Relaxed crystal structures

Na2Cd3S6 (P-4m2), relaxed in r2SCAN+rVV10:
{"group": "P-4m2", "cell": {"a": 4.093, "c": 16.015}, "sites": [["Cd", "1a", 0, 0, 0], ["Cd", "2f", 0.5, 0.5, 0.1871], ["S", "2g", 0, 0.5, 0.0932], ["S", "2g", 0, 0.5, 0.724], ["S", "2g", 0, 0.5, 0.5932], ["Na", "2g", 0, 0.5, 0.4068]]}

Na3Cd4VS8 (P-4), relaxed in r2SCAN+rVV10:
{"group": "P-4", "cell": {"a": 5.991, "c": 11.221}, "sites": [["V", "1a", 0, 0, 0], ["Na", "1c", 0.5, 0.5, 0], ["Na", "2g", 0, 0.5, 0.2205], ["Cd", "2g", 0, 0.5, 0.7203], ["Cd", "1b", 0, 0, 0.5], ["Cd", "1d", 0.5, 0.5, 0.5], ["S", "4h", 0.2424, 0.1738, 0.1069], ["S", "4h", 0.2427, 0.7387, 0.3731]]}

Cs4Cd5PdS8 (C2), relaxed in r2SCAN+rVV10:
{"group": "C2", "cell": {"a": 5.961, "b": 24.76, "c": 7.748, "beta": 115.21}, "sites": [["Cd", "2a", 0, 0, 0], ["Cd", "2a", 0, 0.1405, 0], ["Cd", "2a", 0, 0.6015, 0], ["Cd", "2a", 0, 0.8781, 0], ["Cd", "2a", 0, 0.3695, 0], ["Pd", "2a", 0, 0.7462, 0], ["Cs", "2b", 0, 0.058, 0.5], ["Cs", "2b", 0, 0.6781, 0.5], ["Cs", "2b", 0, 0.8258, 0.5], ["Cs", "2b", 0, 0.4397, 0.5], ["S", "4c", 0.3253, 0.0645, 0.218], ["S", "4c", 0.2073, 0.1805, 0.8114], ["S", "4c", 0.1753, 0.3108, 0.8088], ["S", "4c", 0.3504, 0.4379, 0.203]]}

Cs2Cd3S6 (C2/c), relaxed in r2SCAN+rVV10:
{"group": "C2/c", "cell": {"a": 18.739, "b": 7.691, "c": 10.625, "beta": 126}, "sites": [["Cd", "4e", 0, 0.2005, 0.25], ["Cd", "8f", -0.0046, 0.6889, 0.0903], ["S", "8f", 0.1131, 0.9984, 0.9698], ["S", "8f", 0.0862, 0.3894, 0.1886], ["S", "8f", 0.126, 0.2191, 0.8643], ["Cs", "8f", 0.2341, 0.5858, 0.1283]]}

CdSe (I432), relaxed in r2SCAN+rVV10:
{"group": "I432", "cell": {"a": 12.843}, "sites": [["Cd", "24i", 0.25, 0.1024, 0.3976], ["Se", "24i", 0.25, 0.3918, 0.1082]]}

NaCd2InS4 (R32), relaxed in r2SCAN+rVV10:
{"group": "R32", "cell": {"a": 17.462, "c": 10.807}, "sites": [["In", "9e", 0.148, 0, 0.5], ["Na", "9e", 0.3425, 0, 0.5], ["Cd", "18f", 0.2654, 0.3858, 0.0179], ["S", "9e", 0.8627, 0, 0.5], ["S", "9e", 0.6505, 0, 0.5], ["S", "18f", 0.7299, 0.5961, 0.9928]]}

Na3Cd4SbS8 (P-43m), relaxed in r2SCAN+rVV10:
{"group": "P-43m", "cell": {"a": 7.71}, "sites": [["Cd", "4e", 0.1414, 0.1414, 0.1414], ["S", "4e", 0.8134, 0.8134, 0.8134], ["S", "4e", 0.3271, 0.3271, 0.3271], ["Sb", "1b", 0.5, 0.5, 0.5], ["Na", "3c", 0, 0.5, 0.5]]}

Na2Cd3S6 (C2), relaxed in r2SCAN+rVV10:
{"group": "C2", "cell": {"a": 5.744, "b": 5.734, "c": 15.509, "beta": 89.06}, "sites": [["Cd", "2a", 0, 0, 0], ["Cd", "4c", -0.0171, 0.4726, 0.1955], ["S", "4c", 0.7361, 0.2385, 0.0971], ["S", "4c", 0.3171, 0.3132, 0.2847], ["S", "4c", 0.1774, 0.2357, 0.4077], ["Na", "4c", 0.6842, 0.2384, 0.4129]]}

Na2Cd3S6 (P1), relaxed in r2SCAN+rVV10:
{"group": "P1", "cell": {"a": 4.056, "b": 4.069, "c": 15.406, "alpha": 90.59, "beta": 88.34, "gamma": 90.04}, "sites": [["Cd", "1a", 0, 0, 0], ["Cd", "1a", 0.4409, 0.5272, 0.1964], ["Cd", "1a", 0.4882, 0.4585, 0.8036], ["S", "1a", 0.9667, 0.5024, 0.0974], ["S", "1a", 0.5087, 0.9776, 0.9021], ["S", "1a", 0.6081, 1.0277, 0.2859], ["S", "1a", 0.0024, 0.6351, 0.7142], ["S", "1a", 0.3824, -0.053, 0.4091], ["S", "1a", 0.1197, 0.4272, 0.5911], ["Na", "1a", 0.8929, 0.4561, 0.4138], ["Na", "1a", 0.6109, 0.9398, 0.5861]]}

Na2Cd12S15 (P1), relaxed in r2SCAN+rVV10:
{"group": "P1", "cell": {"a": 4.104, "b": 4.109, "c": 41.948, "alpha": 87.38, "beta": 92.26, "gamma": 90}, "sites": [["Cd", "1a", 0, 0, 0], ["Cd", "1a", 0.5267, 0.4634, 0.0707], ["Cd", "1a", 0.0552, 0.9309, 0.1413], ["Cd", "1a", 0.5836, 0.398, 0.212], ["Cd", "1a", 0.1121, 0.8651, 0.2826], ["Cd", "1a", 0.6405, 0.3322, 0.3533], ["Cd", "1a", 0.1689, 0.7994, 0.4239], ["Cd", "1a", 0.6973, 0.2665, 0.4946], ["Cd", "1a", 0.2254, 0.7337, 0.5652], ["Cd", "1a", 0.7574, 0.1992, 0.6359], ["Cd", "1a", 0.2539, 0.6892, 0.707], ["Cd", "1a", 0.444, 0.5003, 0.9289], ["S", "1a", 0.0124, 0.482, 0.0353], ["S", "1a", 0.5409, 0.9471, 0.1059], ["S", "1a", 0.0693, 0.4144, 0.1766], ["S", "1a", 0.5978, 0.8815, 0.2473], ["S", "1a", 0.1262, 0.3486, 0.3179], ["S", "1a", 0.6546, 0.8158, 0.3886], ["S", "1a", 0.183, 0.2829, 0.4592], ["S", "1a", 0.7113, 0.75, 0.5299], ["S", "1a", 0.2416, 0.2172, 0.6005], ["S", "1a", 0.7535, 0.6829, 0.6712], ["S", "1a", 0.434, 0.1707, 0.7397], ["S", "1a", 0.2392, 0.0598, 0.7848], ["S", "1a", 0.4855, 0.9981, 0.9646], ["S", "1a", 0.9346, 0.6853, 0.8963], ["S", "1a", 0.0235, 0.5017, 0.8513], ["Na", "1a", 0.7531, 0.5686, 0.7864], ["Na", "1a", 0.5128, 0.0179, 0.8495]]}

Na2Cd3Se2S4 (C2), relaxed in r2SCAN+rVV10:
{"group": "C2", "cell": {"a": 5.801, "b": 5.77, "c": 15.863, "beta": 88.37}, "sites": [["Cd", "2a", 0, 0, 0], ["Cd", "4c", -0.0269, 0.4671, 0.1903], ["S", "4c", 0.7311, 0.2362, 0.094], ["Se", "4c", 0.3284, 0.3323, 0.2804], ["S", "4c", 0.1818, 0.2466, 0.4091], ["Na", "4c", 0.6911, 0.25, 0.416]]}

Na2Cd12Se2S13 (P1), relaxed in r2SCAN+rVV10:
{"group": "P1", "cell": {"a": 4.117, "b": 4.121, "c": 42.27, "alpha": 87.55, "beta": 92.08, "gamma": 90.03}, "sites": [["Cd", "1a", 0, 0, 0], ["Cd", "1a", 0.5246, 0.4651, 0.0698], ["Cd", "1a", 0.0508, 0.935, 0.1396], ["Cd", "1a", 0.5768, 0.4044, 0.2093], ["Cd", "1a", 0.1029, 0.8739, 0.2791], ["Cd", "1a", 0.629, 0.3434, 0.3489], ["Cd", "1a", 0.1552, 0.8129, 0.4186], ["Cd", "1a", 0.6814, 0.2823, 0.4884], ["Cd", "1a", 0.2071, 0.7519, 0.5582], ["Cd", "1a", 0.7376, 0.2202, 0.628], ["Cd", "1a", 0.2222, 0.7107, 0.6988], ["Cd", "1a", 0.4449, 0.4883, 0.9292], ["S", "1a", 0.0115, 0.4828, 0.0349], ["S", "1a", 0.5377, 0.95, 0.1046], ["S", "1a", 0.0638, 0.4197, 0.1744], ["S", "1a", 0.5899, 0.8892, 0.2442], ["S", "1a", 0.116, 0.3586, 0.314], ["S", "1a", 0.6422, 0.8281, 0.3837], ["S", "1a", 0.1683, 0.2976, 0.4535], ["S", "1a", 0.6943, 0.767, 0.5233], ["S", "1a", 0.2227, 0.2366, 0.5931], ["S", "1a", 0.7278, 0.705, 0.6629], ["Se", "1a", 0.4548, 0.194, 0.7325], ["S", "1a", 0.2482, 0.0985, 0.7806], ["S", "1a", 0.4868, 0.9921, 0.965], ["Se", "1a", 0.9353, 0.7267, 0.8956], ["S", "1a", 0.0184, 0.5349, 0.8476], ["Na", "1a", 0.7635, 0.6085, 0.783], ["Na", "1a", 0.5042, 0.0523, 0.8451]]}

CdS (F-43m), relaxed in r2SCAN:
{"group": "F-43m", "cell": {"a": 5.877}, "sites": [["Cd", "4a", 0, 0, 0], ["S", "4c", 0.25, 0.25, 0.25]]}
